Relaxed structures from a DFT study of N on O's site in amorphous InGaZnO4

They can include metastable forms and reference structures, such as a clean host or a free molecule. Learned potentials proposed many of the starting structures, and made any amorphous part.

A periodic cell (Ga24In24NO95Zn24, charge -1), relaxed in r2SCAN:
168
Lattice="12.9342 0 0 0 12.9342 0 0 0 12.9342" pbc="T T T"
O 1.108 1.377 0.041
O 8.51 10.801 0.117
O 0.453 11.283 0.129
O 11.56 8.608 0.248
O 12.07 3.246 0.251
O 1.978 4.375 0.276
In 10.275 11.898 0.261
O 5.353 11.35 0.43
In 10.21 4.077 0.629
O 8.245 5.199 0.813
O 8.828 2.519 0.95
Zn 3.826 3.75 0.908
O 0.954 6.94 0.937
O 10.869 6.064 0.982
Zn 7.112 3.599 1.137
O 2.681 9.556 1.084
Zn 7.12 11.422 1.327
O 11.01 0.385 1.5
Zn 2.189 1.316 1.63
O 4.589 7.501 1.588
Ga 1.582 10.976 1.574
Zn 12.165 1.965 1.688
In 4.651 9.839 1.72
O 9.012 8.167 1.828
O 2.764 12.394 1.81
Ga 10.708 8.916 1.855
O 6.684 9.517 1.877
In 2.507 7.625 2.015
Zn 12.447 6.338 2.078
Ga 8.835 6.353 2.124
O 7.86 12.867 2.195
O 10.506 10.686 2.308
O 5.652 3.95 2.377
O 3.068 2.812 2.568
In 9.375 1.337 2.707
O 10.733 3.015 2.721
O 0.478 0.998 2.817
Zn 11.968 12.242 2.916
In 5.257 5.936 2.97
O 0.472 10.91 3.029
O 5.201 0.547 3.131
O 11.795 7.998 3.094
O 3.085 5.913 3.247
O 7.232 6.568 3.229
O 0.024 4.956 3.309
Zn 4.921 2.457 3.358
Zn 7.433 8.624 3.434
Ga 3.717 12.432 3.374
In 1.902 4.184 3.633
O 9.713 5.794 3.692
O 4.187 10.668 3.669
Ga 6.886 0.013 3.821
O 2.295 8.684 3.76
O 10.43 12.929 4.141
O 7.809 1.566 4.226
In 11.264 4.231 4.308
In 0.335 9.225 4.303
In 9.662 10.923 4.37
O 7.482 11.25 4.424
Ga 0.985 1.069 4.555
O 2.763 0.377 4.727
O 9.006 8.855 4.681
In 10.631 7.498 4.83
Zn 7.903 5.567 4.872
O 1.037 2.834 5.01
Zn 2.383 6.748 5.073
O 6.226 8.841 5.122
Ga 3.33 9.629 5.087
O 5.437 5.941 5.171
O 11.508 9.845 5.183
O 5.086 2.771 5.339
O 0.545 7.306 5.311
O 12.842 0.111 5.682
O 2.793 4.791 5.737
Ga 6.247 10.792 5.784
O 5.968 12.85 5.762
O 11.022 2.803 5.868
O 8.069 3.947 5.923
O 11.042 5.649 5.933
Ga 4.617 4.492 5.971
O 3.558 7.978 5.967
O 1.667 10.094 6.024
In 7.121 2.04 6.116
In 10.793 0.644 6.17
Ga 5.314 7.592 6.16
In 4.168 0.894 6.268
Zn 7.948 8.54 6.343
O 4.449 10.564 6.322
O 7.98 6.63 6.499
O 10.001 11.515 6.477
Zn 1.041 11.9 6.621
Ga 9.615 3.5 6.847
In 1.5 3.443 6.929
In 12.647 6.52 7.003
O 10.902 8.024 7.006
Ga 11.138 9.951 7.023
O 8.978 1.696 7.146
O 7.282 10.125 7.267
O 2.788 12.526 7.466
O 3.304 2.432 7.574
Zn 9.706 6.514 7.633
O 5.397 4.592 7.664
Ga 1.27 9.382 7.757
O 5.861 1.614 7.93
O 12.767 10.676 7.874
Zn 8.697 11.29 7.889
O 0.683 1.835 8.015
O 0.555 4.906 7.971
O 5.687 7.68 7.995
Ga 3.763 11.021 7.984
O 9.765 4.626 8.316
O 0.702 7.783 8.307
In 6.957 6.014 8.434
O 11.009 0.48 8.505
Ga 4.837 3.052 8.489
Zn 2.218 0.983 8.737
O 10.238 10.215 8.75
O 2.678 9.817 8.835
O 8.518 7.351 8.925
O 5.238 11.297 8.974
Zn 6.11 0.076 9.073
Zn 9.171 1.195 9.052
O 8.019 12.582 9.107
In 6.223 9.343 9.234
Ga 12.328 1.588 9.275
In 11.629 11.597 9.559
Zn 0.373 4.45 9.817
O 11.774 3.191 9.934
Ga 10.07 3.983 10.053
Zn 0.127 7.548 10.112
In 9.49 8.688 10.139
O 0.079 0.089 10.225
O 4.509 3.265 10.235
O 8.933 2.586 10.293
O 7.049 5.133 10.29
O 2.986 0.723 10.416
O 11.225 7.581 10.535
N 7.699 9.71 10.659
O 1.506 3.128 10.77
O 0.755 9.171 11.009
In 2.801 9.213 11.037
O 4.858 9.469 10.983
Ga 3.166 2.396 11.128
O 0.521 5.908 11.064
In 7.975 11.708 11.087
O 5.969 12.711 11.142
Zn 5.874 4.105 11.361
O 11.149 10.856 11.476
O 10.052 5.042 11.553
O 2.971 11.24 11.632
Ga 4.81 11.264 11.576
In 1.516 12.696 11.719
O 9.306 0.179 11.753
Zn 7.965 5.994 11.763
Zn 8.484 1.892 12.049
O 3.115 7.221 11.977
O 9.093 7.584 12.02
Ga 10.79 6.872 12.205
Ga 12.52 9.837 12.234
O 6.46 7.299 12.303
Zn 5.455 1.142 12.396
O 6.655 2.615 12.395
Ga 1.698 6.04 12.433
Ga 0.773 3.141 12.472
Ga 4.798 6.819 12.709
O 3.825 2.025 12.825
O 4.853 4.998 12.794
In 7.676 8.866 12.877

A periodic cell (Ga24In24NO95Zn24, charge -1), relaxed in HSE06:
168
Lattice="12.9342 0 0 0 12.9342 0 0 0 12.9342" pbc="T T T"
O 1.127 1.381 0.03
O 8.507 10.789 0.11
O 0.478 11.277 0.131
In 10.257 11.9 0.245
O 12.062 3.229 0.252
O 1.961 4.387 0.263
O 11.556 8.629 0.262
O 5.355 11.327 0.445
In 10.214 4.085 0.613
O 8.258 5.203 0.818
O 8.842 2.53 0.946
Zn 3.799 3.751 0.89
O 10.895 6.054 0.962
O 0.979 6.936 0.951
Zn 7.116 3.607 1.129
O 2.702 9.556 1.116
Zn 7.134 11.41 1.337
O 10.988 0.363 1.499
Zn 2.159 1.31 1.648
O 4.587 7.488 1.605
Ga 1.592 10.97 1.581
Zn 12.13 1.955 1.698
In 4.663 9.832 1.737
O 9.017 8.149 1.828
O 2.754 12.398 1.831
Ga 10.704 8.914 1.868
O 6.688 9.507 1.881
In 2.517 7.627 2.029
Ga 8.815 6.347 2.141
Zn 12.457 6.333 2.077
O 7.844 12.874 2.204
O 10.485 10.675 2.33
O 5.654 3.957 2.379
O 3.052 2.824 2.565
In 9.363 1.332 2.706
O 10.715 3.003 2.735
O 0.461 1.002 2.825
Zn 11.951 12.22 2.909
In 5.25 5.925 2.978
O 0.463 10.888 3.018
O 11.788 7.989 3.105
O 5.198 0.548 3.156
O 7.219 6.558 3.237
O 0.018 4.939 3.315
O 3.082 5.908 3.253
Zn 4.908 2.464 3.355
Zn 7.435 8.612 3.438
Ga 3.72 12.429 3.38
In 1.898 4.188 3.642
O 9.703 5.791 3.698
O 4.177 10.662 3.664
Ga 6.885 0.017 3.834
O 2.285 8.681 3.766
O 10.419 12.921 4.146
O 7.812 1.56 4.236
In 11.252 4.231 4.302
In 0.331 9.216 4.302
In 9.663 10.919 4.385
O 7.486 11.261 4.443
Ga 0.983 1.074 4.555
O 2.762 0.381 4.723
O 9.017 8.853 4.681
In 10.63 7.496 4.828
Zn 7.902 5.561 4.889
O 1.066 2.831 5.018
Zn 2.394 6.747 5.081
O 6.237 8.839 5.133
Ga 3.325 9.625 5.084
O 5.426 5.945 5.174
O 11.52 9.846 5.188
O 5.091 2.778 5.341
O 0.556 7.311 5.316
O 12.844 0.129 5.691
O 2.798 4.787 5.739
O 11.013 2.8 5.85
Ga 6.252 10.791 5.795
O 5.958 12.854 5.776
O 8.073 3.933 5.933
O 11.058 5.659 5.913
Ga 4.619 4.495 5.976
O 3.569 7.982 5.962
O 1.668 10.09 6.027
In 7.126 2.038 6.117
In 10.793 0.641 6.158
In 4.168 0.902 6.247
Ga 5.32 7.596 6.164
Zn 7.953 8.538 6.337
O 4.451 10.557 6.307
O 7.959 6.625 6.517
O 10.013 11.508 6.482
Zn 1.033 11.893 6.612
Ga 9.617 3.479 6.848
In 1.514 3.442 6.929
In 12.654 6.519 6.987
O 10.89 8.02 6.991
Ga 11.143 9.943 7.025
O 8.987 1.68 7.133
O 7.291 10.125 7.267
O 2.794 12.526 7.445
O 3.319 2.424 7.556
Zn 9.701 6.489 7.619
O 5.388 4.603 7.668
Ga 1.264 9.382 7.754
O 5.886 1.629 7.93
O 0.573 4.915 7.948
O 12.767 10.676 7.874
Zn 8.71 11.279 7.897
O 0.698 1.856 8.031
O 5.694 7.704 8.001
Ga 3.759 11.019 7.959
O 9.801 4.604 8.305
O 0.666 7.797 8.298
O 11.023 0.481 8.508
Ga 4.846 3.052 8.476
In 6.937 6.041 8.453
Zn 2.231 0.974 8.719
O 2.675 9.822 8.823
O 10.253 10.209 8.759
O 8.54 7.311 8.938
O 5.244 11.298 8.923
Zn 9.178 1.188 9.044
Zn 6.12 0.067 9.052
O 8.027 12.575 9.114
In 6.213 9.371 9.234
Ga 12.341 1.588 9.277
In 11.632 11.601 9.555
Zn 0.399 4.454 9.8
O 11.793 3.193 9.932
Ga 10.094 3.979 10.049
Zn 0.118 7.564 10.116
In 9.478 8.675 10.126
O 0.078 0.084 10.224
O 4.501 3.245 10.217
O 8.966 2.582 10.288
O 7.016 5.157 10.293
O 2.962 0.722 10.414
O 11.221 7.611 10.564
N 7.703 9.708 10.642
O 1.504 3.135 10.778
O 0.554 5.922 11.04
O 0.765 9.172 11.025
In 2.801 9.226 11.024
O 4.846 9.495 10.958
Ga 3.153 2.392 11.117
In 7.958 11.697 11.082
O 5.957 12.691 11.143
Zn 5.84 4.112 11.352
O 10.05 5.043 11.544
O 11.175 10.892 11.485
O 2.963 11.243 11.638
Ga 4.797 11.263 11.609
In 1.508 12.696 11.717
O 9.262 0.165 11.767
Zn 7.957 6.004 11.759
Zn 8.492 1.906 12.042
O 3.122 7.24 11.978
O 9.084 7.59 12.017
Ga 10.777 6.886 12.214
Ga 12.523 9.846 12.241
O 6.451 7.318 12.323
Zn 5.467 1.169 12.358
O 6.665 2.634 12.383
Ga 1.703 6.055 12.426
Ga 0.767 3.141 12.475
Ga 4.794 6.825 12.72
O 3.837 2.04 12.798
O 4.839 5.009 12.794
In 7.679 8.866 12.873
